Relaxed point defects in PbMg39O40 (Fmmm)

Each is one defect in a periodic cell, named by the atoms that it adds and removes. Nearby atoms may have rearranged, and its site needn't be the most stable one. Unless it was free, the lattice is the bulk crystal's, which may come from another functional.

One Mg vacancy (Mg77O80Pb2, charge -2), relaxed in r2SCAN:
159
Lattice="-2.9975 0 -8.4822 11.99 0 0 2.9975 -15.0129 0" pbc="T T T"
Pb 3.267 0.001 -8.48
Mg 1.499 -13.471 -6.353
Mg 7.562 -13.47 -6.367
Mg 10.42 -13.465 -6.371
O 12.006 -11.95 -6.353
Mg 7.49 -10.483 -6.356
Mg 10.493 -10.478 -6.356
O 0.006 -8.979 -6.355
O 2.997 -8.987 -6.359
O 5.989 -8.988 -6.355
O 8.993 -8.974 -6.353
Mg 1.498 -7.505 -6.355
Mg 4.495 -7.509 -6.357
Mg 7.493 -7.506 -6.356
Mg 10.491 -7.502 -6.355
O 0.002 -6.024 -6.359
O 2.992 -6.031 -6.356
O 5.993 -6.039 -6.353
O 8.998 -6.026 -6.354
Mg 4.493 -4.531 -6.356
Mg 7.496 -4.531 -6.356
O 9.009 -3.058 -6.352
Mg -1.499 -1.538 -6.352
Mg 4.564 -1.544 -6.366
Mg 7.422 -1.545 -6.372
O 0.001 0.001 -6.378
Mg 4.498 -13.477 -6.348
O 2.999 -11.954 -6.333
O 5.979 -11.958 -6.349
O 8.99 -11.926 -6.31
Mg 1.505 -10.484 -6.347
Mg 4.491 -10.488 -6.346
Mg 1.494 -4.525 -6.346
Mg 10.497 -4.525 -6.345
O 0.003 -3.056 -6.333
O 2.982 -3.057 -6.349
O 5.992 -3.086 -6.31
Mg 1.501 -1.535 -6.347
O 5.993 0.001 -6.265
O 12.009 -15.01 -6.156
O 2.977 0 -6.142
O 1.508 -13.455 -4.255
Mg 5.997 -11.996 -4.254
Mg 11.987 -11.988 -4.261
Mg 3 -3.016 -4.253
Mg 8.99 -3.022 -4.261
O 10.5 -1.554 -4.255
Mg -0.012 0.002 -4.301
Mg 6.007 0 -4.281
O 4.496 -13.467 -4.242
O 7.484 -13.457 -4.229
O 10.491 -13.444 -4.242
Mg 2.995 -11.995 -4.23
Mg 8.994 -11.989 -4.223
O 1.504 -10.463 -4.242
O 4.495 -10.469 -4.242
O 7.487 -10.466 -4.242
O 10.491 -10.459 -4.242
Mg 2.997 -8.997 -4.241
Mg 5.994 -8.999 -4.244
Mg 8.992 -8.997 -4.245
Mg 11.99 -8.996 -4.238
O 1.501 -7.503 -4.242
O 4.494 -7.509 -4.242
O 7.491 -7.509 -4.242
O 10.493 -7.503 -4.242
Mg 0.001 -6.012 -4.24
Mg 2.997 -6.014 -4.243
Mg 5.994 -6.015 -4.245
Mg 8.993 -6.014 -4.239
O 7.493 -4.552 -4.242
O 1.5 -4.543 -4.242
O 4.49 -4.549 -4.241
O 10.497 -4.545 -4.242
Mg -0.002 -3.015 -4.23
Mg 5.997 -3.023 -4.223
O 4.487 -1.556 -4.228
O 7.493 -1.566 -4.242
O 1.499 -1.544 -4.242
Mg 3.009 0 -4.183
Mg 8.98 0.001 -4.204
O 3.018 -15.011 -2.342
O 5.975 0 -2.328
O 5.992 -11.955 -2.151
O 11.993 -11.925 -2.174
O 2.995 -3.057 -2.151
O 8.995 -3.085 -2.174
O 8.994 0.001 -2.22
Mg 4.494 -13.476 -2.136
Mg 7.493 -13.473 -2.132
Mg 10.562 -13.466 -2.113
Mg 13.42 -13.468 -2.118
O 3.013 -11.954 -2.135
O 8.976 -11.953 -2.132
Mg 1.502 -10.48 -2.127
Mg 4.501 -10.487 -2.138
Mg 7.488 -10.486 -2.138
Mg 10.489 -10.48 -2.127
O 3.002 -8.981 -2.127
O 5.992 -8.987 -2.125
O 8.987 -8.986 -2.13
O 11.992 -8.972 -2.13
Mg 1.499 -7.502 -2.127
Mg 4.496 -7.506 -2.128
Mg 7.493 -7.509 -2.129
Mg 10.491 -7.505 -2.127
O 2.998 -6.025 -2.124
O 5.989 -6.032 -2.128
O 8.992 -6.038 -2.13
O 11.996 -6.024 -2.129
Mg 1.504 -4.523 -2.137
Mg 4.49 -4.528 -2.137
Mg 7.491 -4.533 -2.127
Mg 10.495 -4.528 -2.127
O 0.016 -3.053 -2.135
O 5.978 -3.061 -2.131
Mg 1.497 -1.535 -2.136
Mg 4.496 -1.54 -2.131
Mg 7.565 -1.547 -2.113
Mg 10.423 -1.542 -2.118
O 2.996 0.001 -2.106
O 4.595 -13.36 -0.001
O 7.393 -13.363 -0.001
O 10.517 -13.116 -0.002
O 13.464 -13.111 0
Mg 3.026 -11.906 -0.001
Mg 5.995 -11.941 -0.001
Mg 8.965 -11.912 -0.001
Mg 11.989 -11.874 -0.001
O 4.503 -10.442 -0.001
O 7.486 -10.449 -0.001
O 10.487 -10.385 -0.001
O 13.493 -10.378 -0.001
Mg 2.997 -8.973 0
Mg 5.996 -8.99 -0.001
Mg 8.993 -8.982 -0.002
Mg 11.989 -8.964 -0.001
O 1.501 -7.486 0
O 4.496 -7.506 -0.001
O 7.491 -7.526 -0.001
O 10.491 -7.506 -0.001
Mg 2.996 -6.022 0
Mg 5.995 -6.039 -0.001
Mg 8.993 -6.047 -0.001
Mg 11.989 -6.029 0
O 1.506 -4.563 0
O 4.489 -4.57 0
O 7.488 -4.634 0
O 10.495 -4.627 -0.001
Mg 2.997 -3.071 0
Mg 5.966 -3.105 0
Mg 8.992 -3.138 -0.001
Mg 12.017 -3.1 -0.001
O 7.518 -1.899 -0.002
O 10.465 -1.895 0
O 4.398 -1.651 -0.001
O 1.599 -1.648 -0.001
Mg 2.997 0.001 -0.001
Pb 11.721 0.002 -0.004

One Mg vacancy (Mg77O80Pb2, charge -1, atomic moments summing to 0.9 μB), loosely relaxed in r2SCAN:
159
Lattice="-2.9975 0 -8.4822 11.99 0 0 2.9975 -15.0129 0" pbc="T T T"
Pb 3.251 -0.004 -8.48
Mg 7.565 -13.475 -6.354
Mg 10.417 -13.472 -6.359
O 5.981 -11.972 -6.352
O 12.004 -11.964 -6.357
Mg 7.492 -10.483 -6.357
Mg 10.492 -10.479 -6.356
O 0.004 -8.985 -6.357
O 2.997 -8.991 -6.36
O 5.991 -8.993 -6.357
O 8.993 -8.981 -6.355
Mg 1.498 -7.505 -6.357
Mg 4.496 -7.508 -6.358
Mg 7.493 -7.506 -6.358
Mg 10.49 -7.502 -6.356
O 0.002 -6.02 -6.36
O 2.994 -6.025 -6.358
O 5.993 -6.033 -6.356
O 8.996 -6.021 -6.356
Mg 4.495 -4.53 -6.357
Mg 7.493 -4.53 -6.357
O 2.984 -3.042 -6.352
O 9.006 -3.045 -6.356
Mg 4.567 -1.538 -6.354
Mg 7.419 -1.54 -6.358
O 0.002 0.001 -6.376
Mg 1.506 -13.465 -6.342
Mg 4.49 -13.471 -6.337
O 3 -11.964 -6.342
O 8.99 -11.943 -6.322
Mg 1.503 -10.481 -6.348
Mg 4.493 -10.485 -6.348
Mg 1.496 -4.528 -6.347
Mg 10.495 -4.528 -6.347
O 5.992 -3.069 -6.322
O 0.003 -3.046 -6.341
Mg -1.491 -1.546 -6.341
Mg 1.494 -1.542 -6.337
O 12.002 -15.011 -6.197
O 2.984 0 -6.174
O 5.992 0.001 -6.249
O 1.508 -13.466 -4.257
Mg 5.997 -11.991 -4.254
Mg 11.987 -11.985 -4.261
Mg 3.001 -3.021 -4.253
Mg 8.989 -3.025 -4.26
O 10.5 -1.544 -4.257
Mg -0.012 0.001 -4.294
Mg 6.007 0 -4.265
O 4.496 -13.479 -4.242
O 7.484 -13.467 -4.227
O 10.491 -13.454 -4.242
Mg 2.994 -11.991 -4.23
Mg 8.995 -11.986 -4.223
O 1.503 -10.473 -4.242
O 4.495 -10.479 -4.242
O 7.489 -10.476 -4.242
O 10.491 -10.47 -4.242
Mg 2.997 -8.996 -4.241
Mg 5.995 -8.997 -4.243
Mg 8.992 -8.996 -4.245
Mg 11.989 -8.995 -4.238
O 1.5 -7.503 -4.242
O 4.494 -7.508 -4.242
O 7.492 -7.509 -4.242
O 10.493 -7.503 -4.242
Mg 0 -6.013 -4.24
Mg 2.998 -6.015 -4.243
Mg 5.995 -6.016 -4.245
Mg 8.992 -6.014 -4.239
O 1.499 -4.533 -4.242
O 4.492 -4.539 -4.241
O 7.493 -4.542 -4.242
O 10.496 -4.536 -4.242
Mg -0.003 -3.02 -4.23
Mg 5.998 -3.026 -4.223
O 7.493 -1.556 -4.242
O 1.499 -1.532 -4.242
O 4.487 -1.545 -4.227
Mg 3.009 -0.001 -4.189
Mg 8.98 0 -4.221
O 3.011 -15.011 -2.307
O 5.982 0 -2.291
O 11.992 -11.942 -2.162
O 8.994 -3.068 -2.161
O 8.994 0.001 -2.236
Mg 4.501 -13.47 -2.147
Mg 7.486 -13.467 -2.142
Mg 10.566 -13.473 -2.125
Mg 13.417 -13.474 -2.13
O 3.011 -11.969 -2.132
O 5.992 -11.965 -2.143
O 8.979 -11.967 -2.127
Mg 1.499 -10.481 -2.127
Mg 4.499 -10.484 -2.137
Mg 7.49 -10.483 -2.137
Mg 10.491 -10.481 -2.127
O 3.001 -8.987 -2.126
O 5.993 -8.992 -2.124
O 8.988 -8.991 -2.128
O 11.991 -8.979 -2.128
Mg 1.498 -7.502 -2.126
Mg 4.496 -7.506 -2.127
Mg 7.494 -7.508 -2.127
Mg 10.491 -7.504 -2.126
O 2.998 -6.021 -2.123
O 5.99 -6.026 -2.127
O 8.992 -6.031 -2.128
O 11.994 -6.018 -2.127
Mg 1.502 -4.526 -2.136
Mg 4.492 -4.53 -2.136
Mg 7.493 -4.532 -2.127
Mg 10.492 -4.528 -2.127
O 0.013 -3.039 -2.131
O 2.995 -3.047 -2.142
O 5.981 -3.047 -2.127
Mg 1.505 -1.542 -2.148
Mg 4.49 -1.547 -2.142
Mg 7.567 -1.54 -2.125
Mg 10.419 -1.537 -2.131
O 2.996 0.001 -2.108
Pb 14.735 -15.011 -0.004
O 4.59 -13.393 -0.002
O 7.399 -13.393 0
O 10.498 -13.17 -0.002
O 13.484 -13.172 0
Mg 3.018 -11.903 -0.001
Mg 5.995 -11.936 -0.002
Mg 8.972 -11.905 0
Mg 11.991 -11.906 -0.001
O 4.502 -10.455 -0.002
O 7.488 -10.459 -0.001
O 10.489 -10.411 -0.001
O 13.492 -10.406 -0.001
Mg 2.995 -8.974 0
Mg 5.996 -8.988 -0.002
Mg 8.995 -8.981 -0.001
Mg 11.989 -8.972 0
O 1.5 -7.49 0
O 4.496 -7.506 -0.001
O 7.492 -7.521 -0.001
O 10.491 -7.506 -0.001
Mg 2.996 -6.022 0
Mg 5.997 -6.037 -0.001
Mg 8.992 -6.038 -0.001
Mg 11.987 -6.03 0
O 1.504 -4.552 -0.001
O 4.49 -4.556 0
O 7.49 -4.605 -0.001
O 10.493 -4.6 -0.001
Mg 2.996 -3.076 0
Mg 5.974 -3.108 0
Mg 8.993 -3.105 -0.001
Mg 12.01 -3.106 -0.001
O 7.499 -1.841 -0.002
O 10.485 -1.835 0
O 1.592 -1.615 -0.001
O 4.401 -1.62 -0.001
Mg 2.998 0.001 -0.001

One interstitial O atom (Mg78O81Pb2, charge -2), loosely relaxed in r2SCAN:
161
Lattice="-2.9975 0 -8.4822 11.99 0 0 2.9975 -15.0129 0" pbc="T T T"
O 4.493 -10.395 -8.478
O 1.495 -4.609 -8.477
Pb -2.889 -0.001 -8.381
Mg 0.122 0.001 -8.29
Pb 2.95 0.001 -8.317
O -1.233 -0.002 -6.977
Mg 1.463 -13.285 -6.373
O 6.021 -11.922 -6.362
O 11.955 -11.919 -6.37
Mg 7.495 -10.467 -6.351
Mg 10.474 -10.474 -6.358
Mg 1.482 -10.436 -6.368
Mg 4.489 -10.431 -6.357
O -0.019 -8.975 -6.362
O 2.989 -8.958 -6.362
O 5.991 -8.97 -6.361
O 8.981 -8.981 -6.365
Mg 1.487 -7.506 -6.362
Mg 4.488 -7.496 -6.359
Mg 7.484 -7.506 -6.362
Mg 10.478 -7.515 -6.364
O -0.011 -6.053 -6.362
O 2.993 -6.033 -6.36
O 5.987 -6.033 -6.365
O 8.974 -6.046 -6.363
Mg 1.491 -4.577 -6.356
Mg 10.474 -4.58 -6.369
Mg 4.496 -4.541 -6.351
Mg 7.477 -4.541 -6.358
O 3.023 -3.086 -6.362
O 8.958 -3.097 -6.37
Mg -1.534 -1.731 -6.374
O 5.967 0 -6.405
Mg 7.57 -13.457 -6.295
Mg 10.41 -13.453 -6.341
Mg 4.553 -13.29 -6.287
O 2.994 -11.888 -6.329
O 8.977 -11.929 -6.317
O -0.004 -3.123 -6.33
O 5.98 -3.084 -6.317
Mg 1.556 -1.719 -6.287
Mg 4.572 -1.554 -6.295
Mg 7.412 -1.562 -6.34
O 0.881 0.001 -6.239
O 6.385 -15.011 -6.08
O 8.531 -0.001 -6.099
Mg 0.053 0 -4.442
O 1.487 -13.444 -4.301
O 1.479 -10.449 -4.26
O 4.493 -10.433 -4.252
O 1.494 -4.579 -4.252
O 10.471 -4.566 -4.26
O 10.48 -1.57 -4.301
Mg 6.003 0.001 -4.28
O 4.563 -13.359 -4.195
O 7.529 -13.416 -4.184
O 10.461 -13.411 -4.197
Mg 2.996 -11.964 -4.228
Mg 8.993 -11.966 -4.201
Mg 11.967 -11.98 -4.246
Mg 6.026 -11.949 -4.211
O 7.496 -10.441 -4.241
O 10.477 -10.45 -4.243
Mg 2.987 -8.989 -4.245
Mg 5.988 -8.983 -4.239
Mg 8.983 -8.988 -4.244
Mg 11.975 -8.992 -4.248
O 1.487 -7.511 -4.248
O 4.489 -7.502 -4.246
O 7.484 -7.504 -4.246
O 10.476 -7.508 -4.247
Mg -0.013 -6.026 -4.246
Mg 2.99 -6.026 -4.239
Mg 5.987 -6.021 -4.243
Mg 8.978 -6.021 -4.248
O 4.499 -4.568 -4.242
O 7.481 -4.563 -4.243
Mg 3.029 -3.061 -4.212
Mg -0.002 -3.049 -4.228
Mg 5.996 -3.045 -4.201
Mg 8.97 -3.034 -4.247
O 1.565 -1.652 -4.196
O 4.532 -1.594 -4.184
O 7.464 -1.601 -4.197
Mg 2.98 0.001 -4.194
Mg 8.99 -0.001 -4.242
O 0.015 -0.001 -2.461
O 6.019 0.001 -2.292
Mg 13.511 -13.498 -2.163
O 2.947 -11.923 -2.171
O 6.015 -11.884 -2.165
O 11.977 -11.937 -2.168
Mg 1.475 -10.478 -2.154
Mg 10.467 -4.537 -2.154
O -0.051 -3.093 -2.171
O 3.017 -3.126 -2.166
O 8.98 -3.076 -2.168
Mg 10.514 -1.517 -2.163
Mg 4.496 -13.456 -2.146
Mg 7.478 -13.456 -2.117
Mg 10.496 -13.473 -2.14
O 8.995 -11.934 -2.102
Mg 4.484 -10.474 -2.134
Mg 7.49 -10.46 -2.125
Mg 10.486 -10.477 -2.136
O 2.982 -8.979 -2.137
O 5.989 -8.961 -2.129
O 8.985 -8.975 -2.127
O 11.974 -8.98 -2.132
Mg 1.486 -7.509 -2.134
Mg 4.486 -7.507 -2.13
Mg 7.484 -7.5 -2.13
Mg 10.48 -7.506 -2.133
O 2.989 -6.049 -2.13
O 5.989 -6.03 -2.127
O 8.979 -6.035 -2.13
O 11.972 -6.041 -2.137
Mg 1.486 -4.539 -2.135
Mg 4.493 -4.549 -2.125
Mg 7.488 -4.534 -2.135
O 5.998 -3.075 -2.102
Mg 1.499 -1.557 -2.146
Mg 4.48 -1.554 -2.118
Mg 7.499 -1.54 -2.14
O 3.016 0.001 -2.058
O 9.008 0 -2.122
O 4.497 -13.089 -0.158
O 1.498 -1.926 -0.158
O 10.58 -13.322 -0.019
O 13.339 -13.274 -0.01
O 7.379 -13.212 -0.019
Mg 2.934 -11.903 -0.049
Mg 8.989 -11.913 -0.014
Mg 11.966 -11.898 -0.024
Mg 5.969 -11.848 -0.039
O 4.479 -10.364 -0.005
O 10.483 -10.429 -0.003
O 13.465 -10.419 -0.012
Mg 2.981 -8.975 -0.013
Mg 5.982 -8.954 -0.009
Mg 8.985 -8.974 -0.004
Mg 11.98 -8.979 -0.009
O 4.486 -7.496 -0.005
O 7.486 -7.494 -0.004
O 10.479 -7.511 -0.007
O 13.473 -7.522 -0.008
Mg 2.984 -6.054 -0.01
Mg 5.987 -6.03 -0.004
Mg 8.982 -6.036 -0.007
Mg 11.975 -6.045 -0.012
O 1.48 -4.651 -0.005
O 7.486 -4.58 -0.002
O 10.469 -4.6 -0.012
Mg 2.972 -3.163 -0.04
Mg 5.991 -3.095 -0.015
Mg 8.968 -3.115 -0.024
Mg 11.927 -3.114 -0.049
O 4.38 -1.796 -0.02
O 7.584 -1.688 -0.02
O 10.343 -1.742 -0.01
Mg 9.052 -0.001 -0.004

One interstitial O atom (Mg78O81Pb2, charge -1, atomic moments summing to 0.9 μB), loosely relaxed in r2SCAN:
161
Lattice="-2.9975 0 -8.4822 11.99 0 0 2.9975 -15.0129 0" pbc="T T T"
O 4.495 -10.409 -8.479
O 1.495 -4.595 -8.479
Mg 3.092 -15.008 -8.437
Pb 5.962 -15.01 -8.385
Pb -2.878 0.001 -8.362
O -1.142 -0.002 -6.985
O 6.015 -11.943 -6.363
O 11.96 -11.935 -6.37
Mg 7.496 -10.472 -6.356
Mg 10.478 -10.475 -6.357
Mg 1.487 -10.433 -6.368
Mg 4.49 -10.439 -6.358
O -0.014 -8.981 -6.363
O 2.992 -8.965 -6.362
O 5.993 -8.978 -6.362
O 8.985 -8.988 -6.366
Mg 1.49 -7.503 -6.363
Mg 4.491 -7.495 -6.361
Mg 7.487 -7.508 -6.364
Mg 10.481 -7.517 -6.365
O -0.009 -6.046 -6.363
O 2.994 -6.026 -6.361
O 5.991 -6.027 -6.366
O 8.978 -6.042 -6.364
Mg 1.49 -4.568 -6.358
Mg 10.478 -4.582 -6.368
Mg 4.498 -4.537 -6.356
Mg 7.481 -4.542 -6.357
O 3.017 -3.064 -6.364
O 8.961 -3.082 -6.371
O 5.935 0 -6.393
Mg 7.537 -13.467 -6.301
Mg 10.415 -13.46 -6.327
Mg 1.47 -13.285 -6.349
Mg 4.559 -13.333 -6.292
O 2.996 -11.91 -6.327
O 8.984 -11.947 -6.328
O -0.004 -3.101 -6.328
O 5.986 -3.066 -6.329
Mg -1.532 -1.73 -6.348
Mg 1.558 -1.676 -6.292
Mg 7.415 -1.557 -6.326
Mg 4.539 -1.544 -6.3
O 3.712 -15.01 -6.187
O 6.236 -15.01 -6.09
O 8.579 -0.003 -6.105
O 1.493 -13.465 -4.286
O 1.482 -10.462 -4.261
O 4.495 -10.446 -4.252
O 1.495 -4.565 -4.253
O 10.473 -4.555 -4.261
O 10.484 -1.549 -4.286
Mg 0.044 -0.001 -4.332
Mg 5.999 0 -4.286
O 4.549 -13.394 -4.186
O 7.516 -13.433 -4.202
O 10.461 -13.42 -4.206
Mg 3 -11.961 -4.227
Mg 8.99 -11.964 -4.212
Mg 11.966 -11.973 -4.245
Mg 6.018 -11.95 -4.22
O 7.498 -10.452 -4.246
O 10.481 -10.46 -4.243
Mg 2.99 -8.986 -4.246
Mg 5.991 -8.983 -4.243
Mg 8.986 -8.988 -4.245
Mg 11.979 -8.991 -4.248
O 1.49 -7.51 -4.248
O 4.492 -7.502 -4.247
O 7.488 -7.504 -4.247
O 10.481 -7.509 -4.247
Mg -0.009 -6.027 -4.247
Mg 2.992 -6.025 -4.243
Mg 5.99 -6.021 -4.245
Mg 8.981 -6.024 -4.248
O 4.5 -4.556 -4.246
O 7.484 -4.554 -4.243
Mg 0 -3.053 -4.228
Mg 3.019 -3.06 -4.221
Mg 5.991 -3.047 -4.212
Mg 8.967 -3.042 -4.244
O 1.549 -1.617 -4.187
O 4.518 -1.576 -4.202
O 7.462 -1.593 -4.205
Mg 3.002 0.001 -4.165
Mg 8.975 -0.002 -4.226
O 9.006 -15.011 -2.307
O -0.01 -0.001 -2.347
Mg 10.499 -13.463 -2.15
Mg 13.486 -13.479 -2.162
O 2.952 -11.931 -2.166
O 6.017 -11.893 -2.169
O 11.984 -11.947 -2.163
Mg 1.482 -10.474 -2.152
Mg 10.473 -4.542 -2.153
O -0.048 -3.084 -2.167
O 3.017 -3.116 -2.169
O 8.986 -3.067 -2.162
Mg 7.502 -1.549 -2.151
Mg 10.488 -1.537 -2.163
Mg 4.503 -13.425 -2.145
Mg 7.48 -13.44 -2.137
O 8.993 -11.948 -2.105
Mg 4.489 -10.465 -2.136
Mg 7.492 -10.456 -2.128
Mg 10.487 -10.475 -2.132
O 2.986 -8.982 -2.137
O 5.991 -8.965 -2.13
O 8.987 -8.98 -2.128
O 11.979 -8.987 -2.132
Mg 1.49 -7.51 -2.134
Mg 4.489 -7.504 -2.131
Mg 7.487 -7.499 -2.13
Mg 10.483 -7.508 -2.132
O 2.99 -6.043 -2.132
O 5.991 -6.025 -2.128
O 8.984 -6.029 -2.13
O 11.976 -6.038 -2.136
Mg 4.494 -4.552 -2.128
Mg 1.489 -4.548 -2.136
Mg 7.489 -4.536 -2.132
O 5.996 -3.06 -2.105
Mg 1.504 -1.588 -2.147
Mg 4.481 -1.57 -2.137
O 3.012 0.002 -2.065
O 8.993 0 -2.121
O 4.511 -13.11 -0.161
O 1.508 -1.904 -0.162
O 10.597 -13.325 -0.018
O 13.366 -13.334 -0.022
O 7.365 -13.247 -0.015
Mg 2.958 -11.899 -0.045
Mg 5.975 -11.85 -0.033
Mg 8.989 -11.913 -0.013
Mg 11.982 -11.907 -0.017
O 4.483 -10.377 -0.005
O 10.485 -10.439 -0.004
O 13.473 -10.441 -0.011
Mg 2.987 -8.974 -0.011
Mg 5.986 -8.953 -0.008
Mg 8.987 -8.973 -0.004
Mg 11.982 -8.984 -0.009
O 4.488 -7.496 -0.005
O 7.489 -7.494 -0.004
O 10.482 -7.509 -0.007
O 13.477 -7.526 -0.008
Mg 2.986 -6.054 -0.01
Mg 5.989 -6.028 -0.004
Mg 8.984 -6.032 -0.007
Mg 11.979 -6.048 -0.011
O 1.483 -4.639 -0.005
O 7.488 -4.57 -0.003
O 10.475 -4.579 -0.011
Mg 2.975 -3.16 -0.033
Mg 5.99 -3.096 -0.013
Mg 8.984 -3.107 -0.017
Mg 11.948 -3.12 -0.046
O 4.364 -1.761 -0.015
O 7.601 -1.685 -0.018
O 10.369 -1.68 -0.022
Mg 9.023 0.001 -0.004

One interstitial Mg atom (Mg79O80Pb2, charge +2), loosely relaxed in r2SCAN:
161
Lattice="-2.9975 0 -8.4822 11.99 0 0 2.9975 -15.0129 0" pbc="T T T"
Pb 0.088 -14.999 -8.451
Pb 5.906 -14.99 -8.465
O 7.585 -13.37 -8.466
O 10.391 -13.376 -8.47
O 10.487 -10.455 -8.48
O 7.498 -10.441 -8.477
O 4.503 -4.541 -8.479
Mg 3.013 -3.135 -8.48
Mg 5.996 -3.084 -8.474
O 4.577 -1.61 -8.469
O 7.411 -1.612 -8.473
Mg 5.991 -0.004 -8.472
Mg 2.999 -13.474 -7.534
O 0.003 -0.057 -6.543
O 8.993 -15.004 -6.361
Mg 1.48 -10.451 -6.359
Mg 4.51 -10.438 -6.365
Mg 7.517 -10.436 -6.357
O -0.004 -8.993 -6.359
O 2.996 -9.009 -6.368
O 6.002 -8.979 -6.362
O 8.997 -8.98 -6.366
Mg 1.492 -7.505 -6.36
Mg 4.505 -7.487 -6.359
Mg 7.499 -7.488 -6.363
Mg 10.488 -7.504 -6.362
O -0.004 -6.038 -6.359
O 3.002 -6.027 -6.357
O 6.001 -6.012 -6.362
O 8.989 -6.021 -6.36
Mg 1.5 -4.58 -6.35
Mg 10.481 -4.577 -6.35
Mg 4.509 -4.544 -6.353
Mg 7.492 -4.541 -6.353
O 3.011 -3.042 -6.355
O 8.98 -3.035 -6.359
Mg 7.58 -13.452 -6.312
Mg 10.411 -13.451 -6.312
O 2.995 -12.086 -6.261
O 6.039 -11.958 -6.337
O 8.994 -11.954 -6.329
O 11.944 -11.962 -6.341
Mg 10.479 -10.448 -6.35
O -0.004 -3.08 -6.325
O 5.999 -3.036 -6.335
Mg 1.512 -1.652 -6.31
Mg -1.516 -1.647 -6.305
Mg 4.524 -1.562 -6.308
Mg 7.472 -1.558 -6.305
O 3.051 -0.004 -6.083
O 8.941 0.001 -6.08
Mg 1.161 -13.444 -6.02
Mg 4.831 -13.45 -6.023
O 1.489 -10.497 -4.253
O 4.489 -10.482 -4.277
O 7.52 -10.442 -4.259
Mg 2.985 -8.978 -4.263
Mg 6.003 -8.952 -4.26
Mg 9.007 -8.955 -4.256
O 1.496 -7.514 -4.253
O 4.497 -7.508 -4.252
Mg 3.009 -3.085 -4.254
O 1.486 -1.543 -4.253
Mg 6.006 -0.005 -4.269
O 4.507 -13.511 -4.153
O 7.498 -13.463 -4.221
O 10.489 -13.458 -4.222
Mg 2.984 -11.969 -4.191
Mg 6.06 -11.883 -4.222
Mg 9.009 -11.946 -4.225
Mg 11.932 -11.91 -4.169
O 10.487 -10.458 -4.235
Mg 11.985 -8.973 -4.246
O 7.498 -7.492 -4.248
O 10.492 -7.498 -4.248
Mg -0.005 -6.03 -4.246
Mg 3 -6.033 -4.247
Mg 6.002 -6.016 -4.248
Mg 8.992 -6.015 -4.244
O 1.497 -4.544 -4.249
O 4.505 -4.54 -4.246
O 7.498 -4.529 -4.243
O 10.482 -4.533 -4.245
Mg -0.016 -3.083 -4.238
Mg 6.012 -3.062 -4.237
Mg 8.982 -3.057 -4.235
O 4.511 -1.555 -4.223
O 7.485 -1.547 -4.216
O 10.499 -1.535 -4.246
Mg -0.009 -0.038 -4.244
O 1.488 -13.499 -4.149
Mg 3.047 -0.064 -4.112
Mg 8.944 -0.051 -4.11
O -0.013 -0.032 -2.28
O 6.007 -0.002 -2.289
Mg 7.503 -13.409 -2.169
O 6.005 -11.883 -2.246
Mg 4.45 -10.404 -2.204
Mg 7.555 -10.385 -2.196
O 2.997 -3.083 -2.174
Mg 1.459 -1.657 -2.209
Mg 4.542 -1.655 -2.198
Mg 13.455 -13.456 -2.115
Mg 4.512 -13.423 -2.146
Mg 10.503 -13.447 -2.14
O 2.978 -11.958 -2.131
O 11.98 -11.954 -2.124
O 9.014 -11.941 -2.132
Mg 1.483 -10.458 -2.128
Mg 10.497 -10.439 -2.121
O 2.984 -8.987 -2.148
O 5.997 -8.974 -2.141
O 9.008 -8.958 -2.133
O 11.99 -8.988 -2.128
Mg 1.494 -7.509 -2.136
Mg 4.495 -7.495 -2.139
Mg 7.5 -7.474 -2.134
Mg 10.495 -7.489 -2.131
O 2.997 -6.038 -2.135
O 6 -6.02 -2.133
O 8.994 -6.008 -2.125
O 11.986 -6.027 -2.133
Mg 1.494 -4.58 -2.141
Mg 4.503 -4.575 -2.139
Mg 7.502 -4.541 -2.13
Mg 10.483 -4.546 -2.131
O -0.021 -3.056 -2.132
O 6.017 -3.053 -2.118
O 8.994 -3.037 -2.135
Mg 7.509 -1.568 -2.134
Mg 10.469 -1.569 -2.139
O 8.982 -0.005 -2.072
O 3.008 -0.055 -2.048
Mg 6.002 -11.553 -0.336
Mg 2.997 -0.651 -0.179
O 4.593 -13.058 -0.13
O 7.405 -13.053 -0.124
Mg 2.974 -11.863 -0.02
Mg 9.02 -11.853 -0.018
Mg 11.987 -11.905 -0.001
O 4.484 -10.36 -0.018
O 7.511 -10.346 -0.016
Mg 2.989 -8.959 -0.006
Mg 11.993 -8.968 -0.004
Mg 5.995 -8.878 -0.003
Mg 9.003 -8.93 -0.002
O 4.495 -7.499 -0.006
O 7.496 -7.47 -0.002
O 10.495 -7.495 -0.004
O 13.487 -7.524 -0.007
Mg 2.995 -6.082 -0.005
Mg 5.999 -6.025 -0.002
Mg 8.995 -6.015 -0.002
Mg 11.987 -6.047 -0.004
O 1.487 -4.633 -0.004
O 4.506 -4.625 -0.001
O 10.486 -4.547 0
Mg 2.995 -3.298 -0.003
Mg 11.975 -3.14 -0.004
O 1.577 -1.889 -0.029
O 4.417 -1.887 -0.022
